Crystal record: HgAl4P4Te (R3m)

This crystal was modelled from HgIn4P4S (R3m; itself a constructed crystal) by replacing S by Te, then replacing In by Al.

Method
Our DFT code relaxed the cell in r2SCAN, with our DFT code's soft PAW datasets, plane waves to 500 eV, Gaussian smearing of 0.1 eV. A copy was also relaxed with the hybrid HSE06 (our DFT code), PBEsol (our DFT code) and the machine-learned potential MACE-MPA-0.

Computing times, on virtual CPUs of a shared AMD EPYC server
Method | k-points | One run
r2SCAN (our DFT code) | 9×9×9 | 2.8 min on 1 CPU
r2SCAN (VASP) | 9×9×9 | not given
PBEsol (our DFT code) | 9×9×9 | 93 s on 1 CPU
MS0 (VASP) | 9×9×9 | not given
SCAN (VASP) | 9×9×9 | not given
HSE06 (our DFT code) | 9×9×9 | 85 s on 16 CPUs
MACE-MPA-0 | n/a | under 1 s on 1 CPU
One run is the wall time to compute the 10-atom cell from scratch, at fixed geometry with those k-points, plus any analysis of its bands, orbitals and charges, which differs between methods.

Spin-orbit coupling is left out of the properties listed below, though the crystal holds Hg and Te. The formation energy's elemental references include orthorhombic P. The density of states is a broadened average over interpolated bands, and can be 20% or more from the value at the Fermi level itself.

Structure
The crystal is trigonal (R3m). Its primitive cell in extended XYZ format, in Å:
10
Lattice="-3.9607 0 0 1.9804 -3.4301 0 1.9804 1.1434 16.7862" pbc="T T T"
P 0 -2.287 14
P 0 -2.287 4.634
P 1.98 -1.143 10.895
P 0 0 7.766
Te -1.98 -1.143 1.285
Al 0 -2.287 7.015
Al 1.98 -1.143 13.278
Al -1.98 -1.143 3.892
Al 0 0 10.144
Hg 0 -2.287 16.436

Properties
Property | r2SCAN | HSE06 | PBEsol | MACE-MPA-0
Band gap (eV) | 0.18 | 0.49 | 0.00 | n/a
Formation energy (eV/atom) | −0.546 | −0.549 | −0.411 | −0.453
Volume per atom (Å³) | 22.81 | 22.75 | 22.58 | 22.98
Bulk modulus (GPa) | n/a | n/a | n/a | 80
Density of states at E_F (states/eV per atom) | n/a | n/a | 0.07 | n/a

Stability
At 0 K, MACE-MPA-0 finds a vibration that is very soft or unstable.